Relaxed point defects in TaON (C2/m)

Each is one defect in a periodic cell, named by the atoms that it adds and removes. Nearby atoms may have rearranged, and its site needn't be the most stable one. Unless it was free, the lattice is the bulk crystal's, which may come from another functional.

One interstitial Ni atom (N48NiO48Ta48), loosely relaxed in r2SCAN:
145
Lattice="13.0623 0 -0.0177 2.0328 11.5718 -6.4071 -2.0328 11.5718 6.4071" pbc="T T T"
N 14.096 11.567 -5.551
N 5.092 11.538 -5.479
Ta 5.698 9.628 -5.164
Ta 12.221 11.575 -5.17
O 3.345 9.634 -5.062
Ta 9.474 9.667 -5.091
Ta 2.931 11.55 -5.088
O 9.888 11.597 -5.079
O 3.385 13.495 -5.074
Ta 5.624 13.468 -5.117
Ta 9.474 13.554 -5.087
O 5.743 5.87 -3.252
O 12.248 7.718 -3.262
O 5.712 9.639 -3.253
O 12.25 11.567 -3.26
O 9.364 5.779 -3.164
O 2.83 7.713 -3.17
O 9.363 9.655 -3.178
O 2.831 11.585 -3.173
O 5.691 13.458 -3.227
O 9.358 13.507 -3.171
O 2.86 15.43 -3.169
O 12.353 15.428 -3.244
O 9.357 17.348 -3.171
O 5.176 3.856 -1.535
O 11.733 5.782 -1.364
O 11.717 9.643 -1.363
O 11.72 13.502 -1.369
O 5.199 15.428 -1.355
O 11.72 17.354 -1.368
Ta 2.87 3.857 -1.288
Ta 12.16 3.856 -1.349
Ta 5.599 5.792 -1.339
Ta 9.387 5.773 -1.25
Ta 2.854 7.717 -1.26
O 5.192 7.716 -1.336
Ta 12.136 7.713 -1.349
Ta 5.608 9.646 -1.339
Ta 9.384 9.639 -1.268
Ta 2.852 11.574 -1.26
O 5.19 11.57 -1.339
Ta 12.135 11.571 -1.348
Ta 5.613 13.498 -1.305
Ta 9.389 13.5 -1.265
Ta 2.865 15.429 -1.258
Ta 12.149 15.428 -1.342
Ta 5.613 17.359 -1.302
Ta 9.389 17.355 -1.265
Ta 2.852 19.282 -1.259
O 5.19 19.287 -1.338
Ta 12.136 19.285 -1.347
N 3.453 1.927 -0.954
N 3.451 5.786 -0.954
N 9.975 7.709 -0.966
N 3.447 9.648 -0.962
N 9.977 11.571 -0.959
N 9.987 15.428 -0.957
N 9.978 19.284 -0.959
N 3.447 21.209 -0.961
N 7.51 1.987 -0.872
N 1.007 3.856 -0.869
N 10.015 3.856 -0.947
N 7.509 5.721 -0.872
N 0.979 7.715 -0.883
N 7.512 9.636 -0.893
N 0.977 11.576 -0.882
N 3.449 13.502 -0.943
N 7.518 13.501 -0.88
N 0.993 15.428 -0.87
N 3.449 17.355 -0.942
N 7.518 17.353 -0.879
N 0.977 19.279 -0.882
N 7.512 21.218 -0.893
Ni 5.248 3.864 0.832
N 5.52 1.924 0.899
N 9.63 1.926 0.928
N 12.112 3.857 0.864
N 5.519 5.8 0.899
N 9.629 5.786 0.928
N 3.058 7.748 0.929
N 12.062 7.719 0.857
N 5.537 9.646 0.869
N 9.594 9.637 0.927
N 3.061 11.574 0.93
N 12.062 11.575 0.859
N 5.541 13.499 0.877
N 9.601 13.498 0.937
N 12.069 15.429 0.855
N 5.541 17.359 0.878
N 9.601 17.358 0.937
N 3.062 19.284 0.931
N 12.062 19.283 0.859
N 5.537 21.213 0.869
N 9.594 21.219 0.927
N 3.174 3.857 0.955
N 3.08 15.429 0.958
Ta 10.186 7.708 1.238
Ta 3.665 9.658 1.242
Ta 10.187 11.565 1.234
Ta 10.195 15.428 1.235
Ta 10.187 19.291 1.235
Ta 0.912 3.856 1.313
Ta 10.22 3.856 1.258
Ta 7.439 5.727 1.32
O 1.353 5.791 1.333
Ta 3.588 5.819 1.293
Ta 0.898 7.735 1.319
O 7.855 7.687 1.328
Ta 7.441 9.616 1.316
O 1.311 9.651 1.345
Ta 0.902 11.58 1.322
O 7.857 11.563 1.341
Ta 3.665 13.497 1.251
Ta 7.449 13.492 1.33
Ta 0.911 15.429 1.313
O 7.866 15.428 1.345
Ta 3.665 17.361 1.255
Ta 7.449 17.363 1.331
Ta 0.903 19.278 1.322
O 7.857 19.293 1.341
O 8.084 3.855 1.445
O 1.333 13.504 1.351
O 1.333 17.354 1.352
O 10.217 7.715 3.147
O 10.216 11.565 3.145
O 10.246 15.427 3.148
O 3.658 5.828 3.182
O 0.799 7.701 3.234
O 3.679 9.648 3.155
O 7.331 9.63 3.229
O 0.798 11.574 3.237
O 3.711 13.414 3.153
O 7.331 13.505 3.242
O 0.756 15.429 3.227
O 9.685 9.641 5.044
O 9.701 13.501 5.043
Ta 3.576 9.639 5.068
Ta 7.352 9.644 5.139
Ta 0.821 11.568 5.147
O 3.161 11.569 5.072
Ta 10.104 11.57 5.057
Ta 3.567 13.493 5.063
Ta 7.355 13.509 5.156
N 7.943 11.574 5.441
N -1.054 11.569 5.523
